Relaxed surfaces of Th2CoMoTc2Si4 (Ibam)

Miller indices refer to the conventional cell with roughly a = 5.9 Å, b = 11.9 Å, c = 10.0 Å. A slab's termination, or an adsorbate's site, needn't be the most stable one. Unless it was free, the lattice is the bulk crystal's, which may come from another functional.

A (001) slab (6 Co, 6 Mo, 24 Si, 12 Tc and 12 Th atoms), relaxed in r2SCAN:
60
Lattice="5.9518 0 0 0 11.636 0 0 0 30.7349" pbc="T T F"
Th 4.449 1.447 8.248
Th 1.473 4.371 8.248
Si 1.425 1.399 8.934
Si 4.401 4.419 8.934
Si 1.677 7.256 9.282
Si 4.653 10.198 9.282
Tc 0.053 2.944 10.247
Tc 3.029 2.874 10.247
Co 0.083 0.032 10.347
Co 3.059 5.786 10.347
Mo 5.83 5.866 10.283
Mo 2.854 11.588 10.283
Tc 0.107 8.658 10.4
Tc 3.083 8.796 10.4
Si 4.546 1.401 11.502
Si 1.57 4.417 11.502
Si 4.383 7.263 11.655
Si 1.407 10.191 11.655
Th 1.492 7.284 12.825
Th 4.468 10.17 12.825
Th 1.48 1.464 12.867
Th 4.456 4.354 12.867
Si 4.59 1.439 14.104
Si 1.614 4.379 14.104
Si 4.371 7.231 14.175
Si 1.395 10.223 14.175
Co 0 0.019 15.367
Mo 2.976 0.051 15.367
Tc 2.976 2.815 15.367
Tc 0 3.003 15.367
Mo 0 5.767 15.367
Co 2.976 5.799 15.367
Tc 0 8.649 15.367
Tc 2.976 8.805 15.367
Si 1.362 1.439 16.631
Si 4.338 4.379 16.631
Si 1.581 7.231 16.56
Si 4.557 10.223 16.56
Th 4.472 1.464 17.868
Th 1.496 4.354 17.868
Th 4.46 7.284 17.91
Th 1.484 10.17 17.91
Si 1.569 7.263 19.08
Si 4.545 10.191 19.08
Si 1.406 1.401 19.233
Si 4.381 4.417 19.233
Tc 5.844 8.658 20.335
Tc 2.868 8.796 20.335
Co 5.869 0.032 20.388
Co 2.893 5.786 20.388
Tc 2.923 2.874 20.488
Tc 5.899 2.944 20.488
Mo 0.122 5.866 20.452
Mo 3.098 11.588 20.452
Si 4.275 7.256 21.453
Si 1.299 10.198 21.453
Si 4.527 1.399 21.801
Si 1.551 4.419 21.801
Th 1.503 1.447 22.487
Th 4.479 4.371 22.487

A (001) slab (6 Co, 6 Mo, 24 Si, 12 Tc and 12 Th atoms, net moment 6.7 μB), relaxed in r2SCAN with the first 20 atoms held:
60
Lattice="5.9518 0 0 0 11.636 0 0 0 29.445" pbc="T T F"
Th 1.48 1.468 12.848
Th 4.456 4.35 12.848
Th 1.496 7.286 12.848
Th 4.472 10.168 12.848
Si 4.575 1.426 14.138
Si 1.599 4.392 14.138
Si 4.353 7.244 14.138
Si 1.377 10.21 14.138
Co 0 0 15.367
Mo 2.976 0 15.367
Tc 2.976 2.832 15.367
Tc 0 2.986 15.367
Mo 0 5.818 15.367
Co 2.976 5.818 15.367
Tc 0 8.65 15.367
Tc 2.976 8.804 15.367
Si 1.377 1.426 16.597
Si 4.353 4.392 16.597
Si 1.599 7.244 16.597
Si 4.575 10.21 16.597
Th 4.475 1.468 8.242
Th 1.499 4.35 8.242
Th 4.452 7.286 8.242
Th 1.477 10.168 8.242
Si 1.438 1.409 9.055
Si 4.414 4.409 9.055
Si 1.538 7.227 9.055
Si 4.514 10.227 9.055
Co 0 0 10.311
Tc 0.031 2.945 10.289
Tc 3.007 2.873 10.289
Co 2.976 5.818 10.311
Tc 5.92 8.691 10.289
Tc 2.945 8.763 10.289
Mo 2.976 0 10.382
Mo 0 5.818 10.382
Si 4.576 1.442 11.576
Si 1.6 4.376 11.576
Si 4.352 7.26 11.576
Si 1.376 10.194 11.576
Th 4.478 1.478 17.924
Th 1.502 4.34 17.924
Th 4.449 7.296 17.924
Th 1.473 10.158 17.924
Si 1.454 1.419 19.166
Si 4.429 4.399 19.166
Si 1.522 7.237 19.166
Si 4.498 10.217 19.166
Co 0 0 20.325
Co 2.976 5.818 20.325
Tc 3.051 2.859 20.374
Tc 0.075 2.959 20.374
Tc 5.876 8.677 20.374
Tc 2.9 8.777 20.374
Mo 2.976 0 20.533
Mo 0 5.818 20.533
Si 4.635 1.458 21.493
Si 1.659 4.36 21.493
Si 4.292 7.276 21.493
Si 1.316 10.178 21.493

A (013) slab (8 Co, 8 Mo, 32 Si, 16 Tc and 16 Th atoms, net moment 8.4 μB), relaxed in r2SCAN with the first 31 atoms held:
80
Lattice="5.9518 0 0 2.9759 18.1666 0 0 0 29.2769" pbc="T T F"
Th 7.431 12.564 12.222
Si 1.377 0.385 12.608
Tc 2.976 4.817 12.608
Tc 5.952 4.965 12.651
Si 1.599 9.397 12.651
Th 4.472 15.384 13.036
Si 4.575 3.125 13.399
Co 2.976 7.686 13.436
Mo 5.952 7.686 13.436
Si 4.575 12.246 13.473
Th 7.448 18.154 13.836
Si 1.599 5.975 14.222
Tc 5.952 10.406 14.222
Tc 2.976 10.555 14.264
Si 7.328 14.987 14.264
Th 1.48 2.807 14.65
Si 4.353 8.715 15.013
Mo 2.976 13.276 15.05
Co 5.952 13.276 15.05
Si 4.353 17.836 15.087
Th 4.456 5.577 15.449
Si 7.328 11.564 15.835
Tc 2.976 15.996 15.835
Si 4.575 2.41 15.878
Tc 5.952 16.145 15.878
Th 1.496 8.397 16.264
Si 4.575 14.305 16.626
Mo 2.976 0.699 16.663
Co 5.952 0.699 16.663
Si 1.599 5.259 16.7
Th 4.472 11.167 17.063
Si 4.385 10.629 8.01
Mo 6.029 8.945 8.618
Th 7.47 16.608 8.631
Si 7.325 13.521 8.803
Co 3.032 9.034 8.906
Si 4.548 16.359 9.289
Th 1.473 1.258 9.422
Si 4.407 7.244 9.424
Tc 5.905 11.77 9.425
Tc 2.939 11.833 9.463
Si 4.499 1.075 10.219
Th 4.449 4.132 10.152
Si 7.458 10.094 10.247
Mo 3.09 14.609 10.16
Co 5.919 14.649 10.219
Th 1.483 6.983 10.674
Tc 2.955 17.425 10.935
Si 1.403 3.851 10.985
Si 4.566 12.9 11.034
Tc 5.903 17.469 10.995
Th 4.476 9.772 11.36
Si 7.376 15.666 11.732
Co 5.942 2.104 11.785
Mo 2.958 2.096 11.859
Si 4.358 6.671 11.892
Si 4.385 8.031 17.421
Si 7.539 17.14 17.428
Tc 3.034 3.441 17.503
Tc 5.993 3.535 17.539
Th 7.457 14.016 17.996
Co 3.04 6.27 18.24
Si 1.426 1.683 18.291
Mo 5.873 6.322 18.304
Si 7.419 10.868 18.313
Th 4.449 16.76 18.63
Tc 6.051 9.034 19
Tc 3.05 9.143 19.022
Si 4.537 13.586 18.995
Th 4.475 1.481 19.156
Si 4.401 4.578 19.179
Si 1.664 7.372 19.7
Co 5.998 12.01 19.841
Th 1.477 4.319 19.855
Si 7.464 16.494 19.927
Mo 2.976 11.943 19.975
Si 4.624 10.261 20.41
Tc 3.123 14.765 20.554
Tc 5.826 14.799 20.56
Si 7.362 13.208 21.307

A (123) slab (8 Co, 8 Mo, 32 Si, 16 Tc and 16 Th atoms, net moment 8 μB), relaxed in r2SCAN:
80
Lattice="8.2516 0 0 3.9113 16.18 0 0 0 24.8365" pbc="T T F"
Mo 3.546 14.146 7.835
Si 7.391 6.628 8.029
Tc 10.636 10.025 8.025
Tc 0.717 1.932 8.056
Co 9.68 6.081 8.176
Si 6.723 2.501 8.33
Si 8.333 10.728 8.256
Si 9.522 14.744 8.253
Th 5.672 9.209 8.645
Si 2.966 7.748 8.705
Si 3.849 11.853 8.722
Th 6.659 13.334 8.7
Th 3.764 1.162 8.795
Si 1.942 3.845 8.792
Th 4.827 5.198 8.75
Si 4.785 15.925 8.904
Mo 8.797 8.409 9.08
Tc 9.762 12.46 9.108
Co 6.85 0.325 9.186
Tc 7.86 4.492 9.159
Tc 6.69 6.974 10.385
Co 7.579 10.913 10.429
Tc 8.479 14.858 10.401
Mo 5.706 2.832 10.508
Si 5.333 11.459 10.747
Si 4.367 7.411 10.773
Si 3.382 3.524 10.89
Si 6.177 15.578 10.934
Th 0.513 1.991 11.01
Th 10.695 10.121 10.992
Th 1.553 6.041 11.122
Th 11.644 14.121 11.068
Si 5.897 0.516 11.337
Si 6.887 4.794 11.425
Si 7.876 8.823 11.414
Si 8.861 12.616 11.368
Tc 3.576 1.231 11.713
Co 4.612 5.307 11.719
Tc 5.508 9.308 11.798
Mo 6.531 13.321 11.803
Mo 3.486 7.757 13.034
Tc 4.509 11.77 13.039
Tc 2.529 3.667 13.123
Co 5.405 15.771 13.118
Si 7.47 0.103 13.411
Si 10.392 12.255 13.423
Si 8.459 4.382 13.499
Si 9.407 8.461 13.468
Th 8.464 15.036 13.714
Th 5.592 2.906 13.826
Th 6.624 6.956 13.768
Th 7.573 10.956 13.845
Si 2.723 1.374 13.947
Si 3.84 5.5 13.903
Si 4.684 9.619 14.089
Si 5.649 13.666 14.063
Mo 8.651 2.066 14.329
Tc 1.538 6.22 14.435
Co 10.689 10.165 14.408
Tc 11.578 14.103 14.452
Tc 6.497 0.405 15.678
Co 7.507 4.573 15.65
Tc 8.506 8.617 15.728
Mo 9.471 12.669 15.756
Si 5.231 5.153 15.932
Si 4.163 1.052 16.044
Th 2.341 3.735 16.041
Th 3.357 7.743 16.137
Si 6.168 9.224 16.114
Si 7.051 13.33 16.131
Th 5.19 15.88 16.086
Th 4.344 11.869 16.191
Si 7.634 2.396 16.506
Si 8.746 6.333 16.584
Si 9.935 10.35 16.581
Co 8.589 14.997 16.66
Tc 5.388 2.966 16.78
Tc 7.632 11.053 16.811
Si 10.877 14.45 16.807
Mo 6.47 6.931 17.001

A (103) slab (8 Co, 8 Mo, 32 Si, 16 Tc and 16 Th atoms, net moment 5.9 μB), relaxed in r2SCAN:
80
Lattice="11.636 0 0 5.818 10.2512 0 0 0 26.6461" pbc="T T F"
Si 10.033 5.452 7.923
Si 4.457 5.527 7.958
Mo 6.096 3.701 8.179
Tc 2.998 3.66 8.299
Si 4.498 1.769 8.45
Tc 8.607 3.632 8.46
Co 11.472 3.682 8.456
Th 10.153 8.652 8.512
Si 10.185 1.723 8.605
Th 15.978 8.685 8.564
Si 7.268 8.272 9.217
Si 13.038 8.294 9.301
Th 1.515 1.192 9.569
Co 5.86 6.316 9.636
Mo 11.643 6.263 9.564
Tc 14.483 6.283 9.561
Th 7.317 1.15 9.734
Tc 8.621 6.326 9.686
Si 13.082 4.327 9.959
Si 7.198 4.47 10.212
Si 4.437 0.522 10.633
Si 10.258 0.586 10.901
Th 4.329 3.783 10.922
Th 10.148 3.739 11.066
Co 11.622 8.925 11.109
Tc 14.558 8.916 11.092
Tc 8.698 9.024 11.148
Mo 5.914 8.883 11.201
Si 4.359 6.934 11.354
Si 10.177 7.106 11.438
Si 13.09 3.018 12.083
Si 7.193 3.189 12.374
Th 13.075 6.429 12.487
Mo 5.694 1.231 12.635
Tc 8.642 1.23 12.596
Co 11.693 1.245 12.577
Tc 3.1 1.279 12.579
Th 7.27 6.346 12.633
Si 13.035 9.52 12.894
Si 7.318 9.717 13.055
Si 4.318 5.602 13.591
Si 10.237 5.799 13.752
Mo 11.76 3.837 14.011
Th 16.002 8.974 14.013
Tc 2.718 3.789 14.067
Co 5.761 3.823 14.069
Tc 8.812 3.838 14.051
Th 10.197 8.89 14.159
Si 10.261 1.879 14.272
Si 4.364 2.05 14.563
Si 13.095 8.213 15.208
Si 7.277 8.385 15.292
Mo 5.722 6.436 15.445
Tc 14.574 6.295 15.498
Co 11.65 6.394 15.537
Th 7.306 1.328 15.58
Tc 8.714 6.404 15.554
Th 1.489 1.285 15.724
Si 7.196 4.482 15.745
Si 13.017 4.546 16.013
Si 10.256 0.598 16.434
Si 4.372 0.741 16.687
Th 10.137 3.918 16.912
Co 5.776 9.003 17.011
Tc 14.651 8.994 16.961
Th 4.303 3.876 17.077
Tc 8.789 9.036 17.085
Mo 11.629 9.056 17.083
Si 10.234 7.025 17.345
Si 4.368 7.047 17.429
Si 7.269 3.345 18.041
Th 7.294 6.634 18.082
Th 13.119 6.668 18.134
Co 5.982 1.386 18.19
Tc 8.847 1.436 18.186
Si 12.956 3.299 18.196
Tc 2.82 1.408 18.347
Mo 11.358 1.366 18.467
Si 7.179 9.792 18.688
Si 13.239 9.867 18.723
